Relaxed surfaces of SiNi2O4 (Fd-3m)

Miller indices refer to the conventional cell with roughly a = 8.0 Å. A slab's termination, or an adsorbate's site, needn't be the most stable one. Unless it was free, the lattice is the bulk crystal's, which may come from another functional.

A (100) slab (16 Ni, 32 O and 8 Si atoms), relaxed in r2SCAN+U:
56
Lattice="5.6973 0 0 0 5.6973 0 0 0 30.0945" pbc="T T F"
O 1.418 1.608 6.972
O 1.418 4.089 6.972
Ni 2.106 0 7.129
Si 1.451 2.849 7.956
O 0.054 2.849 8.931
O 2.875 2.849 8.904
O 2.779 0 9.042
Ni 4.331 1.381 9.046
Ni 4.331 4.317 9.046
O 0.064 0 9.131
Si 1.421 0 10.03
O 1.463 1.364 10.972
Ni 0.029 2.849 11.009
Ni 2.882 2.849 10.996
O 1.463 4.333 10.972
O 4.293 1.353 11.08
O 4.293 4.344 11.08
Si 4.3 0 12.035
O 2.949 0 12.987
O 5.657 0 12.978
Ni 1.457 1.428 13.035
Ni 1.457 4.269 13.035
O 2.952 2.849 13.082
O 5.656 2.849 13.081
Si 4.303 2.849 14.038
Ni 0.031 0 15.044
Ni 2.879 0 15.049
O 4.304 1.496 14.994
O 4.304 4.201 14.994
O 1.456 1.496 15.1
O 1.456 4.201 15.1
Si 1.455 2.849 16.056
O 0.104 2.849 17.012
O 2.807 2.849 17.012
O 0.1 0 17.106
O 2.809 0 17.115
Ni 4.306 1.429 17.061
Ni 4.306 4.269 17.061
Si 1.452 0 18.059
O 1.445 1.353 19.015
O 1.445 4.344 19.015
O 4.313 1.363 19.122
Ni 0.032 2.849 19.096
Ni 2.879 2.849 19.081
O 4.313 4.334 19.122
Si 4.271 0 20.066
O 2.912 0 20.962
Ni 1.482 1.379 21.048
Ni 1.482 4.318 21.048
O 5.628 0 21.056
O 0.024 2.849 21.19
O 2.9 2.849 21.157
Si 4.295 2.849 22.136
Ni 4.946 0 22.966
O 4.257 1.609 23.12
O 4.257 4.089 23.12

A (100) slab (16 Ni, 32 O and 8 Si atoms, net moment 2 μB), relaxed in r2SCAN+U with the first 21 atoms held:
56
Lattice="5.6973 0 0 0 5.6973 0 0 0 29.1383" pbc="T T F"
Si 4.273 0 12.077
O 2.921 0 13.033
O 5.625 0 13.033
Ni 1.424 1.424 13.084
O 2.921 2.849 13.135
O 5.625 2.849 13.135
Ni 1.424 4.273 13.084
Si 4.273 2.849 14.091
O 4.273 1.496 15.047
O 4.273 4.201 15.047
Ni 0 0 15.098
Ni 2.849 0 15.098
O 1.424 1.496 15.149
O 1.424 4.201 15.149
Si 1.424 2.849 16.105
Ni 4.273 1.424 17.113
O 0.072 2.849 17.062
O 2.777 2.849 17.062
Ni 4.273 4.273 17.113
O 0.072 0 17.164
O 2.777 0 17.164
Ni 0.042 0 7.129
Ni 2.806 0 7.129
O 4.273 1.142 7.068
O 1.424 1.426 7.094
O 1.424 4.271 7.094
O 4.273 4.556 7.068
Si 1.424 2.849 7.98
O 0.064 2.849 8.939
O 2.785 2.849 8.939
Ni 4.273 1.418 9.05
Ni 4.273 4.279 9.05
O 0.079 0 9.159
O 2.77 0 9.159
Si 1.424 0 10.104
O 1.424 1.366 11.035
O 1.424 4.331 11.035
O 4.273 1.358 11.125
Ni 2.852 2.849 11.054
Ni 5.694 2.849 11.054
O 4.273 4.34 11.125
Si 1.424 0 18.111
O 1.424 1.355 19.064
Ni 2.85 2.849 19.128
Ni 5.696 2.849 19.128
O 1.424 4.342 19.064
O 4.273 1.36 19.185
O 4.273 4.338 19.185
Si 4.273 0 20.157
O 2.916 0 21.088
O 5.63 0 21.088
Ni 1.424 1.348 21.083
Ni 1.424 4.349 21.083
O 2.877 2.849 21.216
O 5.669 2.849 21.216
Si 4.273 2.849 22.168

A (210) slab (24 Ni, 48 O and 12 Si atoms), relaxed in r2SCAN+U with the first 34 atoms held:
84
Lattice="8.0572 0 0 4.0286 9.0083 0 0 0 24.7899" pbc="T T F"
O 4.08 7.184 10.525
O 5.992 2.634 10.616
Ni 8.057 2.702 10.593
O 2.065 2.771 10.57
Ni 10.072 7.207 10.593
O 8.006 7.229 10.662
Si 5.036 1.351 11.044
O 3.978 4.481 11.426
Ni 0 0 11.494
O 5.992 0.068 11.471
Ni 6.043 4.504 11.494
O 6.094 8.94 11.517
O 8.108 4.527 11.563
Si 7.05 7.657 11.945
O 4.08 1.779 12.327
Ni 2.014 1.802 12.395
O 10.021 6.237 12.418
Ni 4.029 6.306 12.395
O 6.094 6.374 12.372
O 8.006 1.824 12.463
Si 9.064 4.955 12.845
O 8.006 8.085 13.227
O 6.094 3.535 13.319
Ni 4.029 3.603 13.296
O 1.963 3.672 13.273
Ni 10.072 8.107 13.296
O 4.08 8.13 13.364
Si 7.05 2.252 13.746
O 8.108 5.382 14.128
O 1.963 0.832 14.219
Ni 4.029 0.901 14.197
O 6.094 0.969 14.174
Ni 6.043 5.405 14.197
O 3.978 5.428 14.265
O 1.796 3.833 6.616
O 8.059 1.519 6.967
Ni 3.33 4.599 7.248
Si 9.054 2.723 7.515
O 5.864 1.99 7.914
O 4.111 6.222 7.911
O 2.191 1.752 8.027
O 8.35 6.49 7.951
Ni 10.193 6.614 7.957
Si 7.074 0.904 8.149
Ni 4.028 1.862 8.096
O 10.333 8.495 8.169
O 8.12 3.54 8.659
Ni 6.028 3.655 8.821
O 5.959 7.987 8.808
Ni 7.936 8.079 8.826
O 3.941 3.692 8.875
Si 5.037 6.73 9.198
O 7.953 0.959 9.583
O 6.017 5.449 9.631
Ni 8.109 5.413 9.582
Ni 1.959 0.783 9.674
O 10.158 5.372 9.707
O 4.083 0.874 9.796
Si 2.984 4.068 10.188
Si 5.023 8.56 14.624
O 8.035 2.695 15.011
O 10.103 7.191 15.141
O 5.952 7.29 15.1
Ni 2.052 2.747 15.153
O 4.108 2.69 15.19
Ni 8.028 7.155 15.18
Si 3.008 5.91 15.519
O 4.079 8.972 15.882
Ni 6.118 0.03 15.987
Ni 8.02 4.551 15.976
O 10.116 4.612 16.015
O 4.008 0.043 16.138
O 5.981 4.401 16.062
Si 5.137 3.044 16.486
Ni 8.077 1.7 16.729
O 1.974 1.703 16.947
O 6.165 1.807 16.851
O 3.837 6.177 16.905
O 7.829 6.177 16.872
Ni 5.909 6.408 16.991
Si 2.715 0.286 17.078
Ni 3.069 4.6 17.705
O 4.285 3.275 17.836
O 6.133 8.181 17.96

A (311) slab (40 Ni, 80 O and 20 Si atoms), relaxed in r2SCAN+U:
140
Lattice="9.8681 0 0 -3.2894 10.9096 0 0 0 26.1267" pbc="T T F"
Ni 5.826 0.273 7.316
O 5.843 4.508 7.53
O 4.905 7.669 7.527
O 6.544 1.984 7.596
O 0.812 4.691 7.568
O -0.875 10.155 7.582
O 4.082 10.154 7.597
O 1.849 2.064 7.711
O 0.229 7.482 7.692
Ni 6.095 6.302 8.02
Ni 3.259 0.991 8.248
Ni 8.155 0.977 8.188
Ni 2.544 3.768 8.224
Ni 1.73 6.441 8.224
Ni 0.8 9.156 8.242
Si -0.537 4.297 8.258
Si -2.221 9.729 8.272
Si 5.801 3.22 8.443
Si 4.146 8.711 8.441
O -0.814 2.768 8.679
O -1.6 5.389 8.706
O -2.469 8.228 8.712
O -3.268 10.873 8.686
O 4.252 2.716 8.774
O 2.58 8.269 8.767
O 3.32 5.462 8.907
O 4.935 0.003 8.957
Ni -0.789 7.174 9.334
Ni 0.891 1.765 9.385
O 6.576 3.433 9.932
O 4.913 8.958 9.931
O 7.312 0.719 10.036
O 5.656 6.165 10.001
O 2.477 0.642 10.12
O 1.592 3.553 10.106
O 0.826 6.099 10.104
O -0.053 9.012 10.111
Si 4.085 5.692 10.304
Si 5.757 0.25 10.384
Ni 3.302 2.492 10.616
Ni 8.223 2.463 10.649
Ni 7.374 5.214 10.587
Ni 1.652 7.927 10.604
Ni 6.557 7.9 10.596
Ni 5.742 10.677 10.653
Si 0.838 4.717 10.989
Si -0.811 10.163 11.003
O 4.975 1.426 11.22
O -0.741 4.234 11.201
O 4.117 4.287 11.199
O 3.335 6.887 11.193
O -2.391 9.692 11.2
O 2.467 9.743 11.212
O 0.038 1.498 11.313
O -1.617 6.948 11.29
Ni 5.767 3.232 11.819
Ni 4.125 8.675 11.811
O 1.602 4.944 12.426
O -0.045 10.401 12.434
O 2.379 2.205 12.465
O 7.408 2.154 12.515
O 6.543 5.026 12.493
O 5.764 7.61 12.496
O 0.732 7.659 12.453
O 4.894 10.481 12.517
Si -0.833 7.184 12.726
Si 0.819 1.736 12.762
Ni 2.473 6.69 13.045
Ni 4.106 1.243 13.083
Ni 3.289 3.967 13.064
Ni 8.224 3.967 13.063
Ni 1.644 9.422 13.064
Ni 6.578 9.422 13.063
Si 7.412 0.749 13.401
Si 5.761 6.198 13.365
O 0.815 0.323 13.632
O 0.036 2.908 13.634
O -0.827 5.779 13.612
O -1.605 8.362 13.609
O 5.847 0.274 13.674
O 4.977 2.988 13.7
O 4.201 5.729 13.663
O 3.334 8.442 13.693
Ni 0.815 4.701 14.309
Ni -0.834 10.168 14.316
O 8.195 0.985 14.837
O 6.542 6.436 14.813
O 3.243 1.048 14.935
O 2.464 3.647 14.929
O 7.322 3.698 14.926
O 1.605 6.508 14.908
O 0.822 9.1 14.915
O 5.681 9.15 14.926
Si 5.742 3.214 15.137
Si 4.1 8.679 15.125
Ni 0.02 0.034 15.533
Ni 4.926 0.007 15.521
Ni -0.795 2.718 15.54
Ni 3.278 5.442 15.51
Ni -1.643 5.47 15.478
Ni -2.453 8.166 15.475
Si 0.821 7.684 15.744
Si 2.494 2.242 15.824
O 5.754 1.832 16.023
O 4.987 4.378 16.019
O 4.105 7.292 16.011
O 3.34 9.83 16.016
O 0.924 1.769 16.129
O -0.733 7.214 16.09
O 0.003 4.502 16.195
O -1.625 9.887 16.195
Ni 5.699 6.163 16.739
Ni 7.37 0.757 16.792
O 3.257 2.473 17.222
O 1.643 7.934 17.17
O 8.181 2.54 17.42
O 2.325 5.219 17.356
O 7.399 5.16 17.45
O 6.558 7.971 17.442
O 0.707 10.575 17.359
O 5.756 10.611 17.414
Si 0.775 4.719 17.685
Si -0.859 10.133 17.685
Ni 4.846 1.492 17.904
Si 7.119 3.632 17.87
Ni 4.039 4.168 17.903
Ni 3.316 6.942 17.876
Ni -1.583 6.957 17.938
Si 5.508 9.11 17.857
Ni 2.488 9.691 17.887
Ni 0.491 1.638 18.111
O 6.347 0.453 18.434
O 4.735 5.87 18.407
O 0.037 5.96 18.528
O -0.791 8.688 18.525
O 4.162 8.688 18.549
O 1.671 0.264 18.601
O 5.77 3.24 18.56
O 0.727 3.432 18.601
Ni 0.761 7.67 18.814

A (211) slab (32 Ni, 64 O and 16 Si atoms), relaxed in r2SCAN+U:
112
Lattice="5.6973 0 0 0 13.9555 0 0 0 27.1374" pbc="T T F"
Ni 3.865 7.635 6.819
O 4.425 5.81 6.937
O 1.38 5.7 6.952
Ni 2.896 4.873 7.696
Si 0.123 6.27 7.736
O 5.583 7.907 7.656
O 0.016 1.228 7.797
O 2.865 1.017 7.938
O 2.649 8.147 8.04
Si 0.029 2.742 8.227
Ni 5.685 11.543 8.182
O 4.343 3.481 8.512
O 1.414 3.45 8.557
O 4.176 10.537 8.56
O 1.498 10.563 8.588
Ni 1.443 0.055 8.677
Ni 4.284 0.056 8.674
Ni 0.002 9.142 9.203
Ni 2.872 2.295 9.436
O 0.041 5.792 9.363
Si 2.846 11.035 9.384
O 2.863 12.699 9.413
O 2.872 5.888 9.48
Si 2.812 7.563 9.505
O 0.009 12.826 9.577
O 4.209 8.101 10.238
Ni 1.464 4.674 10.287
Ni 4.277 4.682 10.283
O 1.44 8.098 10.28
O 1.345 1.205 10.371
O 4.385 1.208 10.367
O 2.851 10.482 10.954
O 0 10.559 11.041
O 0.013 3.4 11.085
Ni 5.684 6.961 11.094
Si 0.008 12.194 11.13
Ni 2.861 13.953 11.092
Si 0.016 1.752 11.177
O 2.869 3.461 11.187
Ni 1.41 9.306 11.889
Ni 4.283 9.302 11.875
O 1.365 12.765 11.879
O 4.351 12.768 11.882
O 1.5 5.838 11.976
O 4.202 5.834 11.982
O 0.012 1.201 12.722
O 2.86 1.251 12.746
O 2.852 8.052 12.731
Ni 2.859 11.604 12.7
Si 2.86 2.915 12.75
Ni 0.009 4.663 12.765
Si 2.849 6.396 12.758
O 5.694 8.109 12.822
O 1.508 3.456 13.54
O 4.212 3.454 13.542
Ni 4.284 -0.001 13.571
O 1.363 10.497 13.595
O 4.356 10.495 13.597
Ni 1.435 13.953 13.569
O 2.845 5.843 14.313
Ni 0.011 2.346 14.437
O 0.003 5.899 14.405
Si 0 7.556 14.378
Ni 2.858 9.288 14.37
Si 0.012 11.036 14.386
O 0.012 12.699 14.392
O 2.861 12.75 14.415
Ni 4.258 4.647 15.246
O 1.353 8.118 15.156
O 4.348 8.114 15.161
O 1.502 1.184 15.258
O 4.213 1.187 15.26
Ni 1.435 4.651 15.261
O 0.02 10.489 15.949
Si 2.857 1.76 16.007
Ni 2.834 6.988 16.042
Si 2.865 12.199 15.96
Ni 0.013 13.951 16.045
O 2.848 3.394 16.096
O 2.862 10.55 16.051
O 0.002 3.47 16.181
O 1.538 12.743 16.773
O 4.193 12.745 16.769
O 1.359 5.85 16.901
O 4.287 5.853 16.857
Ni 1.428 9.269 16.856
Ni 4.312 9.277 16.852
O 2.858 1.131 17.563
Si 5.658 6.389 17.632
O 0.016 1.255 17.725
O 0.023 8.063 17.657
Ni 0.024 11.644 17.702
Si 5.694 2.917 17.752
O 2.89 8.158 17.774
Ni 2.844 4.815 17.937
O 4.348 3.39 18.55
Ni 1.44 13.898 18.461
Ni 4.288 13.899 18.458
O 1.327 3.418 18.577
O 1.497 10.467 18.627
O 4.261 10.497 18.584
Si 2.879 11.21 18.914
Ni 2.836 2.417 18.957
O 5.497 5.804 19.096
O 0.016 12.931 19.185
O 2.866 12.724 19.344
Si 2.974 7.684 19.403
Ni 0.049 9.08 19.444
O 2.74 6.046 19.486
O 1.58 8.144 20.202
O 4.231 8.25 20.187
Ni 1.016 6.319 20.314
